Relaxed point defects in BaTi4O9 (Pmmn)

Each is one defect in a periodic cell, named by the atoms that it adds and removes. Nearby atoms may have rearranged, and its site needn't be the most stable one. Unless it was free, the lattice is the bulk crystal's, which may come from another functional.

O in place of one Ba atom (Ba7O73Ti32, charge -3, atomic moments summing to 0.9 μB), loosely relaxed in r2SCAN:
112
Lattice="-7.571 0 6.3237 7.571 0 6.3237 0 14.5706 0" pbc="T T T"
O 0.944 10.926 1.021
O -0.933 8.723 1.53
O -0.932 13.13 1.529
Ti 0.953 9.151 1.577
Ti 0.954 12.701 1.577
Ti -0.915 0.594 1.934
Ti -0.917 6.688 1.934
O 0.953 0.134 2.215
O 0.951 7.147 2.216
O -1.004 2.155 2.949
O 2.923 2.155 2.943
O -1.005 5.127 2.948
O 2.92 5.126 2.943
O -2.822 9.507 3.443
O 0.946 9.511 3.445
O -2.819 12.347 3.443
O 0.946 12.342 3.445
O -4.718 7.475 4.117
O -0.933 7.475 4.138
O 2.835 7.489 4.128
O -4.716 14.378 4.117
O -0.932 14.378 4.138
O 2.836 14.364 4.128
Ti -2.826 7.84 4.403
Ti 0.955 7.848 4.406
Ti 4.748 7.831 4.406
Ti -2.825 14.013 4.403
Ti 0.956 14.005 4.406
Ti 4.75 14.023 4.405
O 4.711 1.349 4.816
O -2.821 1.406 4.815
O 0.954 1.411 4.814
Ti -4.738 1.857 4.813
Ti -0.927 1.857 4.802
Ti 2.866 1.867 4.803
Ti -4.74 5.426 4.812
Ti -0.928 5.426 4.802
Ti 2.865 5.416 4.803
O -2.822 5.876 4.815
O 0.952 5.871 4.814
O 4.709 5.933 4.815
Ba -4.709 10.925 5.004
Ba -0.952 10.924 5.022
Ba 2.869 10.925 5.017
O -4.557 3.641 5.25
O 5.631 3.64 5.225
O -0.927 3.641 5.347
O 2.763 3.641 5.348
O -6.621 8.714 5.942
O -2.833 8.691 5.947
O 0.954 8.698 5.95
O 4.742 8.721 5.941
O -6.618 13.139 5.942
O 4.743 13.132 5.94
O -2.831 13.163 5.947
O 0.956 13.156 5.95
O -4.628 1.348 6.715
O -0.93 1.36 6.743
O 2.822 1.352 6.734
O 6.556 1.377 6.693
O -4.631 5.934 6.714
O -0.933 5.922 6.742
O 2.821 5.93 6.733
O 6.554 5.906 6.692
O -2.84 10.927 7.33
O 0.949 10.927 7.33
O 4.757 10.927 7.362
Ba -3.103 3.643 7.668
Ba 0.939 3.644 7.719
Ba 4.905 3.643 7.813
O -4.732 8.741 7.86
O -0.94 8.75 7.862
O 2.85 8.75 7.861
Ti 4.753 9.144 7.9
Ti -2.839 9.157 7.916
Ti 0.951 9.157 7.915
Ti -2.839 12.695 7.916
Ti 0.951 12.694 7.915
Ti 4.753 12.708 7.9
O -4.73 13.111 7.86
O -0.938 13.103 7.862
O 2.851 13.103 7.861
Ti 2.851 0.542 8.295
Ti -4.746 0.575 8.287
Ti -0.952 0.55 8.311
Ti -4.747 6.707 8.287
Ti -0.953 6.732 8.311
Ti 2.85 6.74 8.294
O 4.747 0.136 8.545
O 4.745 7.146 8.546
O -2.835 0.119 8.563
O 0.952 0.126 8.56
O -2.837 7.163 8.563
O 0.95 7.156 8.559
O -0.938 2.187 9.242
O 2.835 2.179 9.237
O -0.939 5.095 9.242
O 2.834 5.103 9.237
O -2.834 9.523 9.76
O 0.956 9.523 9.764
O -2.831 12.33 9.76
O 0.956 12.332 9.765
O -0.938 7.457 10.446
O -0.937 14.397 10.448
Ti 0.937 7.835 10.729
Ti 0.938 14.019 10.728
O 0.986 1.353 11.145
O 0.984 5.93 11.144
Ti -0.923 2.019 11.156
Ti -0.924 5.264 11.155
Ba -0.954 10.925 11.339
O 0.059 3.641 11.57

O in place of one Ti atom (Ba8O73Ti31, charge +2, atomic moments summing to 1.7 μB), loosely relaxed in r2SCAN:
112
Lattice="-7.571 0 6.3237 7.571 0 6.3237 0 14.5706 0" pbc="T T T"
O -1.111 8.66 1.112
O 0.961 10.853 1.206
Ba 0.945 3.631 1.366
O -0.963 13.128 1.559
Ti 0.936 12.865 1.673
Ti -0.938 6.736 1.875
O 0.922 9.672 1.861
Ti -0.996 0.561 1.983
O 0.937 0.166 2.213
O 0.926 7.092 2.265
O -0.958 2.194 2.933
O 2.833 2.203 2.934
O -0.964 5.074 2.872
O 2.83 5.085 2.875
O 0.936 9.711 3.21
O -2.765 9.49 3.342
O -2.836 12.365 3.462
O 0.94 12.405 3.488
O -0.938 7.461 4.003
O 2.848 7.474 4.049
O -4.705 7.435 4.116
Ti 0.946 7.657 4.162
O -4.749 14.377 4.192
O -0.946 14.409 4.158
O 2.828 14.419 4.153
Ti 4.754 7.827 4.316
Ti -2.807 7.86 4.332
Ti -2.851 14.019 4.428
Ti 4.729 14.034 4.431
Ti 0.941 14.043 4.489
Ti -0.977 5.369 4.727
Ti 2.879 5.367 4.692
O -2.847 1.427 4.834
O 4.729 1.446 4.835
Ti -4.741 1.828 4.804
Ti -0.962 1.846 4.803
Ti 2.843 1.854 4.805
Ti -4.684 5.369 4.778
O 4.737 5.795 4.77
O -2.818 5.856 4.804
O 0.943 5.889 4.774
O 0.938 1.441 4.852
Ba -0.999 11.03 5.028
Ba 2.849 11.043 4.979
Ba -4.673 10.982 5.112
O -4.695 3.619 5.324
O -0.952 3.64 5.329
O 2.829 3.638 5.328
O 0.924 8.88 5.62
O -2.679 8.754 5.84
O 4.786 8.617 5.928
O -6.624 12.988 6.002
O 0.943 13.138 5.996
O -2.826 13.18 5.976
O 4.703 13.212 5.984
O -0.947 1.384 6.749
O -4.759 5.874 6.679
O -0.895 5.917 6.675
O 2.811 5.904 6.673
O 6.658 5.871 6.679
O -4.705 1.404 6.764
O 2.822 1.39 6.753
O 6.581 1.389 6.757
O 4.611 10.949 7.299
Ti 0.915 9.05 7.441
O -2.84 10.935 7.361
O 0.927 10.859 7.448
Ba 0.94 3.593 7.646
O -4.571 8.622 7.622
Ba -2.843 3.629 7.709
Ba 4.738 3.583 7.672
O -0.887 8.676 7.794
O 2.775 8.697 7.76
Ti -2.835 9.126 7.82
Ti 4.606 9.184 7.835
Ti -2.834 12.689 7.934
Ti 4.689 12.705 7.924
O -4.732 13.14 7.888
O -0.948 13.102 7.894
O 2.816 13.113 7.9
Ti 0.93 12.666 7.967
Ti -0.972 6.694 8.241
Ti 2.888 6.677 8.232
Ti -4.761 6.826 8.167
Ti -0.938 0.538 8.296
Ti 2.806 0.537 8.299
Ti -4.694 0.565 8.311
O -2.814 7.078 8.54
O 4.718 7.108 8.51
O 0.935 0.11 8.595
O 4.701 0.149 8.583
O -2.827 0.155 8.589
O 0.961 7.205 8.558
O -0.896 5.044 9.196
O 2.832 5.062 9.208
O -0.918 2.169 9.262
O 2.8 2.169 9.263
O -2.829 9.451 9.731
O -2.861 12.371 9.801
O 0.937 12.352 9.817
O 0.945 9.566 10.144
O -0.938 7.381 10.415
Ti 0.971 7.614 10.504
O -0.937 14.379 10.514
Ti 0.943 13.955 10.809
Ti -0.93 1.827 11.123
Ti -0.973 5.352 11.069
O 0.962 5.802 11.119
O 0.947 1.383 11.227
Ba -1.03 10.972 11.44
O 0.94 9.164 11.584
O -0.937 3.612 11.655

O in place of one Ti atom (Ba8O73Ti31, charge +4, atomic moments summing to 1.7 μB), loosely relaxed in r2SCAN:
112
Lattice="-7.571 0 6.3237 7.571 0 6.3237 0 14.5706 0" pbc="T T T"
O 1.052 10.844 1.177
Ba 0.931 3.596 1.342
O -1.116 8.682 1.368
O -0.94 13.114 1.558
Ti 0.964 12.88 1.679
Ti -0.909 6.849 1.819
O 1.231 9.675 1.839
Ti -0.979 0.556 1.981
O 0.961 0.161 2.217
O 0.973 7.125 2.235
O 2.836 5.078 2.849
O -0.926 2.192 2.933
O 2.849 2.191 2.933
O -0.937 5.144 2.857
O 0.989 9.712 3.168
O -2.902 9.456 3.485
O -2.815 12.384 3.487
O 0.974 12.399 3.483
O 2.813 7.484 3.985
O -4.79 7.379 4.113
O -0.99 7.527 4.11
Ti 0.937 7.69 4.136
Ti -2.893 7.788 4.222
O -4.732 14.369 4.207
O -0.917 14.407 4.155
O 2.844 14.409 4.155
Ti 4.67 7.876 4.369
Ti 4.736 14.024 4.434
Ti -2.815 14.054 4.442
Ti 0.966 14.037 4.499
Ti -0.983 5.357 4.691
O -2.853 5.764 4.739
O -2.82 1.445 4.838
O 4.737 1.422 4.84
Ti -4.735 1.801 4.801
Ti -0.924 1.847 4.801
Ti 2.859 1.849 4.8
Ti -4.673 5.304 4.76
Ti 2.83 5.376 4.754
O 0.933 5.919 4.762
O 4.668 5.875 4.783
O 0.965 1.43 4.857
Ba -0.927 11.087 4.934
Ba 2.907 11.066 5.068
Ba -4.613 11.149 5.165
O -4.706 3.586 5.333
O -0.903 3.639 5.314
O 2.825 3.653 5.318
O 0.978 8.924 5.576
O 4.545 8.727 5.897
O -6.62 12.991 6.001
O 0.959 13.118 6.001
O -2.802 13.214 5.989
O 4.72 13.181 5.985
O -3.153 8.428 6.078
O -4.812 5.845 6.648
O -0.975 5.92 6.648
O 6.629 5.96 6.629
O 2.786 5.944 6.65
O -4.682 1.379 6.761
O -0.921 1.398 6.76
O 2.833 1.4 6.751
O 6.61 1.387 6.761
O -4.335 8.651 6.904
O -2.722 10.941 7.271
Ti 0.978 9.046 7.394
O 4.706 10.95 7.388
O 0.961 10.842 7.466
Ba -2.833 3.513 7.639
Ba 0.927 3.578 7.679
O -0.894 8.71 7.746
Ba 4.742 3.575 7.757
O 2.75 8.675 7.837
Ti 4.715 9.162 7.839
Ti -2.679 9.231 7.916
Ti -2.785 12.722 7.936
O -4.702 13.119 7.872
O -0.916 13.116 7.897
O 2.832 13.106 7.902
Ti 0.953 12.666 7.982
Ti 4.706 12.718 7.961
Ti -4.751 6.66 8.202
Ti -1.059 6.668 8.205
Ti 2.842 6.678 8.233
Ti -0.909 0.539 8.302
Ti 2.824 0.538 8.289
Ti -4.678 0.554 8.31
O 0.891 7.149 8.541
O -2.883 7.183 8.518
O -2.804 0.148 8.586
O 0.957 0.105 8.615
O 4.721 0.157 8.587
O 4.688 7.113 8.604
O 2.787 5.049 9.18
O -1.031 5.083 9.201
O -0.902 2.168 9.277
O 2.814 2.158 9.267
O -2.918 9.525 9.707
O 0.943 12.341 9.828
O -2.824 12.367 9.785
O 0.946 9.536 10.28
Ti 0.881 7.422 10.461
O -0.986 7.472 10.456
O -0.929 14.378 10.526
Ti 0.953 13.969 10.803
Ti -0.94 1.813 11.132
Ti -1.085 5.323 11.104
O 0.89 5.697 11.061
O 0.95 1.385 11.229
O 0.933 9.096 11.567
Ba -1.054 11.151 11.575
O -1.057 3.611 11.683

O in place of one Ti atom (Ba8O73Ti31, charge -2), loosely relaxed in r2SCAN:
112
Lattice="-7.571 0 6.3237 7.571 0 6.3237 0 14.5706 0" pbc="T T T"
O 0.957 10.884 1.171
Ba 0.954 3.653 1.367
O -0.947 13.108 1.533
O -0.936 8.727 1.592
Ti 0.941 9.051 1.59
Ti 0.951 12.678 1.586
Ti -0.955 0.548 1.931
Ti -0.928 6.699 2.009
O 0.949 7.117 2.066
O 0.942 0.171 2.198
O -0.979 2.197 2.866
O 2.862 2.206 2.872
O -0.929 4.999 2.867
O 2.832 5.035 2.883
O -2.834 9.465 3.424
O -2.862 12.356 3.426
O 0.951 12.426 3.459
O 0.98 9.663 3.634
O -1.066 7.245 4.036
O 2.914 7.312 4.053
O -4.753 7.443 4.1
O -4.75 14.389 4.104
O -0.956 14.415 4.104
O 2.844 14.423 4.103
Ti -2.827 7.787 4.37
Ti 4.704 7.808 4.373
Ti -2.851 14.026 4.378
Ti 4.736 14.026 4.379
Ti 0.95 14.09 4.395
Ti -0.885 5.466 4.73
Ti 2.76 5.515 4.746
O -2.872 1.423 4.778
O 4.756 1.427 4.784
O 0.943 1.533 4.774
Ti -4.76 1.867 4.75
Ti -0.987 1.918 4.753
Ti 2.875 1.936 4.763
Ti -4.739 5.425 4.806
O -2.909 5.789 4.829
O 4.789 5.832 4.825
O 0.555 8.77 4.755
O 0.941 5.311 4.894
Ba -4.716 10.869 4.98
Ba -0.974 11.015 4.969
Ba 2.905 10.997 4.991
O -4.813 3.621 5.318
O -1.17 3.613 5.329
O 3.049 3.632 5.33
O 1.503 8.841 5.842
O -2.885 8.651 5.929
O 4.761 8.68 5.931
O -6.629 8.755 5.945
O -6.636 13.088 5.931
O -2.85 13.179 5.927
O 0.941 13.241 5.943
O 4.737 13.178 5.93
O -0.939 1.35 6.683
O -4.729 1.36 6.696
O 2.822 1.352 6.689
O 6.617 1.364 6.697
O -0.934 5.866 6.708
O 2.826 5.878 6.717
O 6.605 5.86 6.748
O -4.721 5.865 6.752
O -2.846 10.918 7.316
O 4.743 10.915 7.337
O 0.853 10.953 7.317
Ba 0.95 3.693 7.482
Ba -2.853 3.702 7.641
Ba 4.723 3.699 7.64
O -0.896 8.715 7.69
Ti -2.832 9.123 7.847
Ti 0.947 9.156 7.834
O -4.734 13.116 7.849
O -0.96 13.123 7.831
O 2.832 13.095 7.831
O -4.726 8.745 7.902
O 2.841 8.741 7.873
Ti 4.719 9.119 7.873
Ti -2.843 12.687 7.877
Ti 0.932 12.704 7.865
Ti 4.732 12.686 7.88
Ti 2.826 0.546 8.25
Ti -0.946 0.554 8.248
Ti -4.731 0.555 8.26
Ti -4.742 6.717 8.332
Ti -0.93 6.71 8.253
Ti 2.823 6.711 8.274
O -2.837 0.142 8.532
O 0.94 0.136 8.536
O 4.719 0.134 8.527
O -2.804 7.128 8.494
O 4.707 7.107 8.496
O 0.944 7.157 8.516
O -0.94 2.201 9.198
O 2.821 2.192 9.2
O -0.904 5.085 9.218
O 2.78 5.079 9.225
O -2.775 9.473 9.715
O 0.941 9.499 9.723
O 0.939 12.342 9.744
O -2.821 12.358 9.745
O -0.931 7.454 10.411
O -0.942 14.394 10.427
Ti 0.941 7.851 10.712
Ti 0.939 13.97 10.717
O 0.939 1.398 11.125
Ti -0.932 1.875 11.072
Ti -0.951 5.439 11.122
O 0.938 5.909 11.181
Ba -0.952 10.881 11.312
O -0.902 3.631 11.637

O in place of one Ti atom (Ba8O73Ti31, charge -4), loosely relaxed in r2SCAN:
112
Lattice="-7.571 0 6.3237 7.571 0 6.3237 0 14.5706 0" pbc="T T T"
O 0.949 10.969 0.846
Ba 0.957 3.67 1.34
Ti 0.913 12.662 1.487
O -0.975 13.109 1.475
O -0.966 8.72 1.555
Ti 0.958 9.141 1.643
Ti -0.958 0.539 1.902
Ti -0.905 6.738 2.008
O 0.947 7.115 2.023
O 0.924 0.189 2.185
O -0.989 2.202 2.839
O 2.835 2.194 2.854
O -0.883 5.036 2.901
O 2.778 5.024 2.907
O 1.003 9.772 3.246
O -2.831 9.444 3.424
O -2.861 12.335 3.393
O 0.873 12.438 3.38
O -0.984 7.319 4.08
O 2.861 7.301 4.089
O -4.728 7.406 4.144
O -4.737 14.423 4.06
O -0.968 14.42 4.09
O 2.836 14.378 4.081
Ti -2.839 13.975 4.331
Ti -2.799 7.764 4.369
Ti 4.669 7.781 4.391
Ti 0.918 14.041 4.372
Ti 4.749 14.049 4.353
Ba 2.906 11.085 4.561
Ti -4.726 1.882 4.721
Ti -0.993 1.928 4.731
O -2.86 1.409 4.762
O 4.74 1.44 4.757
O 0.929 1.502 4.756
Ti 2.852 1.917 4.75
Ti -4.735 5.437 4.826
Ti -0.864 5.505 4.757
Ti 2.754 5.501 4.751
O -2.868 5.802 4.833
O 4.757 5.795 4.83
Ba -0.761 10.573 4.942
O 0.943 5.291 4.984
Ba -4.668 10.816 4.962
O -4.737 3.617 5.324
O -1.168 3.623 5.304
O 3.023 3.599 5.339
O -6.646 8.724 5.882
O -2.783 8.661 5.924
O 1.613 9.44 5.879
O 0.967 13.15 5.903
O -2.906 13.17 5.902
O 4.71 13.183 5.893
O 0.61 8.416 6.011
O 4.74 8.589 5.965
O -6.604 13.324 5.957
O -4.753 1.334 6.666
O 2.814 1.306 6.657
O -0.937 1.406 6.677
O 6.609 1.35 6.666
O -4.685 5.822 6.778
O 2.86 5.841 6.755
O 6.574 5.848 6.771
O -0.97 5.851 6.756
O 4.731 10.895 7.297
O -2.855 10.917 7.357
Ba 0.951 3.741 7.488
O 0.547 10.969 7.538
Ba 4.728 3.747 7.634
Ba -2.862 3.757 7.637
O -4.703 8.696 7.822
Ti 0.992 9.134 7.751
Ti -2.832 12.707 7.815
Ti 4.696 12.66 7.833
O 2.809 13.078 7.836
O -0.967 13.228 7.769
O -0.98 8.683 7.944
Ti -2.81 9.102 7.871
Ti 4.728 9.109 7.86
Ti 0.878 12.696 7.853
O -4.729 13.083 7.897
O 2.86 8.657 7.953
Ti -4.753 0.545 8.239
Ti 2.826 0.538 8.236
Ti -0.959 0.604 8.238
Ti -4.775 6.737 8.331
Ti -0.942 6.718 8.308
Ti 2.834 6.693 8.307
O 4.715 0.119 8.5
O -2.851 0.184 8.501
O 0.933 0.176 8.518
O -2.841 7.086 8.549
O 0.948 7.092 8.543
O 4.728 7.073 8.553
O 2.856 2.203 9.161
O -0.967 2.259 9.185
O 2.807 5.048 9.264
O -0.914 5.063 9.259
O 0.987 9.465 9.729
O -2.685 12.412 9.698
O -2.855 9.456 9.765
O 0.928 12.398 9.785
O -0.938 14.465 10.402
O -0.953 7.419 10.451
Ti 0.95 7.859 10.691
Ti 0.948 14.039 10.677
O 0.947 1.496 11.067
Ti -0.934 1.906 11.052
Ti -0.953 5.452 11.141
O 0.948 5.845 11.211
Ba -0.91 10.798 11.239
O -0.925 3.637 11.672

O in place of one Ti atom (Ba8O73Ti31, charge +3, atomic moments summing to 0.9 μB), loosely relaxed in r2SCAN:
112
Lattice="-7.571 0 6.3237 7.571 0 6.3237 0 14.5706 0" pbc="T T T"
O 1.047 10.819 1.198
Ba 0.932 3.591 1.357
O -1.096 8.679 1.397
O -0.94 13.125 1.556
Ti 0.965 12.861 1.664
Ti -0.901 6.847 1.851
O 1.331 9.712 1.913
Ti -0.982 0.559 1.978
O 0.958 0.156 2.211
O 0.982 7.129 2.261
O -0.934 2.197 2.929
O 2.852 2.196 2.932
O -0.922 5.135 2.872
O 2.844 5.079 2.874
O 0.943 9.705 3.198
O -2.871 9.438 3.501
O -2.815 12.378 3.477
O 0.983 12.395 3.478
O 2.818 7.477 4.017
O -4.771 7.375 4.091
O -0.985 7.499 4.128
Ti 0.943 7.669 4.183
Ti -2.895 7.759 4.235
O -4.738 14.371 4.193
O -0.926 14.412 4.151
O 2.848 14.413 4.151
Ti 4.684 7.849 4.375
Ti -2.833 14.044 4.431
Ti 4.745 14.014 4.422
Ti 0.963 14.042 4.477
Ti -1 5.361 4.707
O -2.873 5.751 4.744
O -2.833 1.449 4.83
O 0.961 1.435 4.847
O 4.742 1.425 4.832
Ti -4.75 1.81 4.795
Ti -0.94 1.845 4.798
Ti 2.861 1.843 4.797
Ti -4.746 5.33 4.759
Ti 2.851 5.373 4.773
O 0.938 5.901 4.789
O 4.689 5.86 4.803
Ba -0.922 11.109 4.957
Ba -4.689 11.008 5.061
Ba 2.888 11.05 5.084
O -4.782 3.597 5.317
O -0.918 3.638 5.322
O 2.839 3.647 5.332
O 0.969 8.882 5.635
O 4.593 8.717 5.899
O -6.63 12.976 5.996
O 0.956 13.135 5.986
O -2.802 13.206 5.977
O 4.722 13.165 5.969
O -3.165 8.414 6.089
O -0.928 1.388 6.75
O 2.839 1.391 6.744
O -4.783 5.818 6.686
O -0.978 5.917 6.668
O 2.796 5.943 6.675
O 6.616 5.944 6.669
O -4.681 1.39 6.758
O 6.602 1.396 6.758
O -4.342 8.618 6.941
O -2.739 10.931 7.263
O 0.963 10.866 7.441
O 4.705 10.938 7.387
Ti 0.98 9.062 7.456
Ba -2.842 3.538 7.635
Ba 0.929 3.573 7.658
Ba 4.742 3.621 7.743
O -0.908 8.717 7.729
O 2.773 8.686 7.828
Ti -2.688 9.224 7.921
Ti 4.735 9.153 7.853
Ti -2.803 12.709 7.916
Ti 4.722 12.708 7.94
O -4.709 13.131 7.867
O -0.926 13.11 7.888
O 2.838 13.107 7.89
Ti 0.955 12.677 7.965
Ti -4.746 6.666 8.219
Ti -1.037 6.68 8.23
Ti -0.915 0.538 8.296
Ti 2.826 0.539 8.286
Ti -4.68 0.556 8.304
Ti 2.825 6.698 8.253
O -2.877 7.166 8.529
O 0.894 7.207 8.544
O -2.809 0.143 8.577
O 0.955 0.114 8.59
O 4.72 0.154 8.582
O 4.691 7.104 8.607
O -0.991 5.075 9.203
O 2.754 5.054 9.186
O -0.908 2.171 9.264
O 2.813 2.164 9.259
O -2.935 9.512 9.716
O -2.842 12.362 9.775
O 0.949 12.357 9.811
O 0.907 9.568 10.104
O -1.001 7.439 10.418
Ti 0.884 7.624 10.492
O -0.929 14.38 10.507
Ti 0.948 13.96 10.807
Ti -0.938 1.829 11.126
Ti -1.013 5.36 11.104
O 0.899 5.807 11.114
O 0.945 1.376 11.224
O 0.917 9.184 11.546
Ba -1.015 11.006 11.464
O -0.982 3.628 11.663

O in place of one Ti atom (Ba8O73Ti31, charge +1, atomic moments summing to 0.9 μB), loosely relaxed in r2SCAN:
112
Lattice="-7.571 0 6.3237 7.571 0 6.3237 0 14.5706 0" pbc="T T T"
O 0.943 10.85 1.208
O -1.123 8.606 1.256
Ba 0.936 3.703 1.375
O -0.95 13.137 1.556
Ti 0.947 12.86 1.67
Ti -0.939 6.833 1.849
O 0.945 9.665 1.856
Ti -0.99 0.567 1.979
O 0.947 0.164 2.21
O 0.939 7.061 2.264
O -0.943 2.199 2.93
O 2.841 2.202 2.93
O -0.97 5.064 2.895
O 2.849 5.066 2.889
O 0.94 9.704 3.207
O -2.868 9.476 3.353
O -2.818 12.368 3.469
O 0.949 12.4 3.489
O -0.949 7.46 3.99
O 2.83 7.462 3.99
O -4.725 7.421 4.15
O 2.834 14.415 4.149
Ti 0.938 7.651 4.155
O -4.741 14.373 4.188
O -0.935 14.412 4.153
Ti -2.832 7.874 4.317
Ti 4.711 7.875 4.315
Ti -2.838 14.027 4.424
Ti 4.735 14.026 4.425
Ti 0.949 14.04 4.483
Ti -0.99 5.367 4.7
Ti 2.872 5.371 4.693
O -2.84 1.436 4.825
O 0.949 1.444 4.844
O 4.736 1.436 4.825
Ti -4.741 1.832 4.801
Ti -0.952 1.855 4.803
Ti 2.852 1.859 4.805
Ti -4.692 5.379 4.787
O -2.832 5.842 4.812
O 4.712 5.843 4.808
O 0.94 5.891 4.78
Ba -0.995 11.005 5.002
Ba 2.885 10.999 5.014
Ba -4.664 10.971 5.081
O -4.712 3.613 5.317
O -0.946 3.634 5.34
O 2.841 3.637 5.334
O 0.938 8.865 5.617
O -2.641 8.754 5.829
O 4.53 8.751 5.831
O -6.619 12.988 5.997
O 0.951 13.141 5.995
O -2.817 13.198 5.976
O 4.707 13.199 5.977
O -0.937 1.366 6.742
O 2.83 1.374 6.744
O -4.769 5.836 6.701
O 6.646 5.832 6.707
O -0.892 5.898 6.694
O 2.774 5.896 6.69
O -4.691 1.393 6.755
O 6.592 1.392 6.753
O -2.825 10.94 7.327
O 4.718 10.941 7.333
Ti 0.943 9.038 7.447
O 0.943 10.855 7.431
O -4.56 8.609 7.575
Ba 0.937 3.615 7.659
Ba 4.752 3.642 7.701
Ba -2.849 3.65 7.699
O -0.874 8.671 7.795
O 2.761 8.671 7.794
Ti -2.816 9.12 7.792
Ti 4.707 9.122 7.795
Ti -2.821 12.681 7.921
Ti 4.713 12.683 7.922
O -4.726 13.134 7.884
O -0.937 13.094 7.897
O 2.832 13.096 7.9
Ti 0.946 12.655 7.958
Ti -0.983 6.688 8.247
Ti 2.862 6.69 8.241
Ti -4.757 6.837 8.166
Ti -0.93 0.533 8.295
Ti 2.821 0.533 8.294
Ti -4.686 0.568 8.307
O -2.817 7.082 8.523
O 4.696 7.08 8.521
O 0.946 0.101 8.592
O -2.82 0.151 8.586
O 4.712 0.152 8.584
O 0.939 7.196 8.591
O -0.919 5.062 9.229
O 2.803 5.061 9.223
O -0.91 2.166 9.253
O 2.805 2.165 9.254
O -2.82 9.477 9.673
O 0.946 12.347 9.812
O -2.86 12.366 9.792
O 0.941 9.566 10.151
O -0.96 7.418 10.473
Ti 0.945 7.615 10.526
O -0.932 14.373 10.51
Ti 0.948 13.953 10.801
Ti -0.932 1.834 11.123
Ti -0.999 5.381 11.114
O 0.941 5.81 11.146
O 0.949 1.379 11.217
Ba -1.022 10.974 11.416
O -0.968 3.612 11.64
O 0.944 9.181 11.596

O in place of one Ti atom (Ba8O73Ti31, charge +5, atomic moments summing to 2.5 μB), loosely relaxed in r2SCAN:
112
Lattice="-7.571 0 6.3237 7.571 0 6.3237 0 14.5706 0" pbc="T T T"
O -1.096 8.732 1.223
O 1.027 10.842 1.16
Ba 0.94 3.531 1.336
O -0.957 13.109 1.565
Ti 0.949 12.876 1.676
Ti -0.903 6.758 1.836
O 1.298 9.718 1.872
Ti -0.987 0.549 1.984
O 0.949 0.155 2.222
O 0.971 7.157 2.229
O -0.917 5.14 2.838
O 2.828 5.111 2.836
O -0.944 2.182 2.941
O 2.838 2.19 2.939
O 0.87 9.708 3.152
O -2.823 9.462 3.471
O -2.835 12.378 3.482
O 0.969 12.396 3.48
O 2.833 7.526 4.039
O -4.759 7.397 4.09
O -0.97 7.522 4.091
Ti 0.961 7.7 4.14
Ti -2.855 7.759 4.238
O -4.745 14.37 4.214
O -0.932 14.401 4.161
O 2.834 14.41 4.16
Ti 4.717 7.835 4.382
Ti 4.728 14.029 4.442
Ti -2.833 14.045 4.451
Ti 0.956 14.04 4.501
Ti -4.664 5.285 4.746
Ti -0.96 5.355 4.716
Ti 2.836 5.366 4.74
O -2.833 5.782 4.72
O -2.83 1.431 4.847
Ti -4.746 1.788 4.805
Ti -0.938 1.837 4.804
Ti 2.846 1.844 4.798
O 0.943 5.919 4.752
O 4.69 5.852 4.759
O 0.951 1.426 4.862
O 4.725 1.426 4.852
Ba -0.945 11.122 4.98
Ba 2.847 11.11 5.04
Ba -4.625 11.17 5.202
O -4.685 3.588 5.335
O -0.907 3.646 5.316
O 2.812 3.656 5.311
O 0.948 8.934 5.582
O 4.79 8.621 5.993
O -6.634 12.995 6.005
O 0.946 13.114 5.999
O -2.807 13.197 5.992
O 4.707 13.177 5.989
O -3.134 8.44 6.079
O -4.795 5.867 6.629
O -0.974 5.95 6.628
O 2.821 5.961 6.63
O 6.658 5.979 6.608
O -4.7 1.383 6.766
O -0.933 1.404 6.763
O 2.821 1.413 6.757
O 6.596 1.385 6.767
O -4.319 8.65 6.906
O -2.739 10.938 7.307
Ti 0.952 9.059 7.391
O 4.611 10.953 7.366
O 0.951 10.846 7.475
Ba -2.846 3.485 7.656
Ba 4.729 3.521 7.709
Ba 0.934 3.552 7.675
O -0.898 8.719 7.769
O 2.768 8.701 7.804
Ti 4.609 9.22 7.905
O -4.716 13.122 7.873
O -0.93 13.116 7.897
O 2.816 13.119 7.899
Ti -2.683 9.243 7.955
Ti -2.803 12.727 7.954
Ti 0.937 12.678 7.994
Ti 4.688 12.746 7.97
Ti -4.75 6.681 8.175
Ti -1.048 6.677 8.202
Ti 2.874 6.672 8.213
Ti -0.921 0.541 8.302
Ti 2.805 0.544 8.289
Ti -4.687 0.552 8.312
O -2.877 7.187 8.528
O 0.92 7.164 8.519
O -2.815 0.146 8.589
O 0.943 0.109 8.619
O 4.706 0.156 8.588
O 4.719 7.135 8.592
O -1.01 5.07 9.169
O 2.823 5.057 9.163
O -0.914 2.166 9.282
O 2.802 2.156 9.278
O -2.896 9.505 9.767
O 0.94 12.341 9.833
O -2.84 12.366 9.799
O 0.945 9.536 10.29
O -0.964 7.435 10.408
Ti 0.919 7.42 10.444
O -0.942 14.384 10.528
Ti 0.936 13.967 10.806
O 0.918 5.688 11.031
Ti -0.948 1.807 11.132
Ti -1.061 5.304 11.064
O 0.939 1.386 11.237
O 0.933 9.077 11.568
Ba -1.05 11.141 11.589
O -1.035 3.615 11.684
